Relaxed point defects in Ba4CN4 (Pnma)

Each is one defect in a periodic cell, named by the atoms that it adds and removes. Nearby atoms may have rearranged, and its site needn't be the most stable one. Unless it was free, the lattice is the bulk crystal's, which may come from another functional.

One interstitial Cu atom (Ba48C12CuN48), relaxed in r2SCAN with the lattice free:
109
Lattice="-0.0635 -12.0005 -0.0772 -13.3551 -24.0705 -0.2147 -0.207 -24.1001 -15.1932" pbc="T T T"
Ba -2.07 -35.108 -14.808
Ba -2.056 -31.09 -14.808
Ba -2.037 -27.099 -14.749
N -10.196 -51.166 -14.154
N -10.206 -47.243 -14.086
N -10.2 -43.237 -14.08
Ba -5.592 -41.109 -14.129
Ba -5.566 -37.136 -14.079
Ba -5.589 -33.136 -14.039
C -9.004 -43.22 -13.784
C -9.023 -47.24 -13.739
C -8.954 -39.129 -13.712
N -7.806 -43.185 -13.477
N -7.77 -39.108 -13.353
N -7.773 -35.225 -13.31
N -0.779 -33.14 -13.309
N -0.751 -29.154 -13.239
N -0.771 -25.068 -13.216
N -4.169 -39.122 -13.059
N -4.178 -31.103 -13.016
N -4.224 -35.104 -12.948
Ba -12.679 -51.171 -12.518
Ba -12.669 -47.194 -12.447
Ba -12.661 -43.224 -12.447
Ba -9.464 -41.252 -11.608
Ba -2.772 -33.088 -11.648
Ba -2.734 -29.092 -11.597
Ba -2.733 -25.097 -11.551
Ba -9.395 -45.238 -11.516
Ba -9.327 -37.218 -11.338
Ba -6.066 -39.256 -10.713
Ba -5.963 -35.24 -10.65
Ba -5.94 -31.188 -10.75
N -10.925 -39.159 -10.211
N -10.822 -43.167 -10.099
N -10.71 -35.206 -10.029
N -7.47 -29.255 -9.868
N -7.327 -33.248 -9.819
N -1.061 -27.137 -9.63
N -0.969 -23.084 -9.596
N -1.027 -19.15 -9.586
N -7.492 -37.372 -9.424
C -2.261 -27.083 -9.335
C -2.171 -22.991 -9.331
C -2.228 -19.099 -9.293
Ba -12.17 -45.171 -9.085
Ba -12.314 -41.256 -9.127
N -3.486 -31.035 -9.076
N -3.46 -27.023 -9.054
N -3.375 -22.878 -9.091
Ba -12.237 -37.134 -9.049
Ba -9.198 -39.491 -8.352
Ba -8.617 -31.215 -8.295
Ba -8.696 -35.212 -8.161
Cu -6.785 -26.096 -7.728
Ba -4.937 -28.979 -7.372
Ba -4.435 -24.701 -7.181
Ba -4.952 -20.976 -7.16
N -10.173 -37.168 -6.479
N -10.146 -33.157 -6.457
N -10.194 -29.313 -6.365
Ba -1.319 -22.936 -6.406
Ba -1.463 -19.021 -6.448
Ba -1.333 -15.057 -6.407
C -11.462 -41.201 -6.203
C -11.372 -37.109 -6.198
C -11.341 -33.092 -6.163
N -6.141 -26.82 -6.109
N -12.664 -41.108 -5.937
N -12.572 -37.055 -5.903
N -12.542 -33.041 -5.87
N -6.306 -30.944 -5.714
N -6.099 -22.936 -5.588
N -2.811 -21.025 -5.434
N -2.86 -16.985 -5.427
N -2.645 -13.032 -5.245
Ba -7.67 -28.952 -4.883
Ba -7.567 -24.936 -4.82
Ba -7.629 -21.003 -4.706
Ba -4.242 -14.974 -4.118
Ba -4.238 -18.954 -4.017
Ba -10.899 -35.099 -3.936
Ba -10.861 -31.104 -3.885
Ba -10.836 -27.094 -3.905
Ba -4.169 -22.94 -3.925
Ba -0.963 -16.998 -3.086
Ba -0.954 -13.021 -3.015
Ba -0.908 -8.968 -3.009
N -9.409 -29.088 -2.585
N -9.464 -25.07 -2.474
N -9.391 -21.088 -2.44
N -12.882 -35.038 -2.294
N -12.854 -31.052 -2.224
N -12.798 -27.124 -2.239
N -5.863 -25.084 -2.18
N -5.826 -21.007 -2.056
N -5.797 -16.966 -2.146
C -4.61 -16.952 -1.794
C -4.629 -20.972 -1.749
C -4.615 -13.062 -1.744
Ba -8.067 -27.056 -1.454
Ba -8.041 -23.082 -1.404
Ba -7.98 -19.056 -1.416
N -3.426 -16.949 -1.447
N -3.437 -13.026 -1.379
N -3.369 -8.954 -1.376
Ba -11.577 -33.101 -0.725
Ba -11.563 -29.084 -0.725
Ba -11.532 -25.093 -0.707
